Crystal record: KSrTi2O6 (P4/mmm)

KSrTi2O6 was modelled from KSrNb2O6 (P4/mmm; itself a constructed crystal) by replacing Nb by Ti.

Method
Our DFT code relaxed the cell in PBEsol, with our DFT code's soft PAW datasets, plane waves to 420 eV, Gaussian smearing of 0.1 eV. A copy was also relaxed with the hybrid HSE06 (our DFT code).

Computing times, on virtual CPUs of a shared AMD EPYC server
Method | k-points | One run
PBEsol (our DFT code) | 6×6×8 | 21 s on 1 CPU
r2SCAN (our DFT code) | 6×6×8 | 32 s on 1 CPU
OFR2 (VASP) | 6×6×8 | not given
HSE06 (our DFT code) | 6×6×8 | 63 s on 4 CPUs
One run is the wall time to compute the 10-atom cell from scratch, at fixed geometry with those k-points, plus any analysis of its bands, orbitals and charges, which differs between methods.

The resistivity is only the part that phonons cause in a perfect, ordered crystal, by the Boltzmann equation with harmonic phonons and no thermal expansion. In tests, half of 74 compounds measured 1.1 to 2 times r2SCAN's value, or 1.2 to 2.1 times PBEsol's, in part from their defects. A quarter measured more, carbides often several times as much, and a few about a third less than was computed. Oxides are less sure: in IrO₂, both functionals give only about a quarter of a clean crystal's value. The mean over directions is the inverse of the mean conductivity, and is near a polycrystal's value. HSE06 tends to make a metal's bands too wide and its moments too large, so a GGA is often nearer to measurement.

Structure
The crystal is tetragonal (P4/mmm). Its primitive cell in extended XYZ format, in Å:
10
Lattice="5.519 0 0 0 5.519 0 0 0 3.8993" pbc="T T T"
O 0 2.759 0
O 2.759 0 0
O 1.419 1.419 1.95
O 4.1 4.1 1.95
O 4.1 1.419 1.95
O 1.419 4.1 1.95
K 0 0 0
Sr 2.759 2.759 0
Ti 0 2.759 1.95
Ti 2.759 0 1.95

Properties
Method | Formation energy (eV/atom) | Volume per atom (Å³) | Resistivity from phonons at 300 K (mean over directions), in μΩ cm | Bulk modulus (GPa)
PBEsol | −2.799 | 11.88 | 54.9 | 172
HSE06 | −2.724 | 11.90 | n/a | n/a

It has no band gap in PBEsol, and the states at the Fermi level are mainly O p. It has none in HSE06 either.

Stability
At 0 K, PBEsol finds no imaginary vibration in a supercell of 120 atoms, though r2SCAN in our DFT code finds an imaginary vibration in a supercell of 120 atoms, which may only come from too few k-points.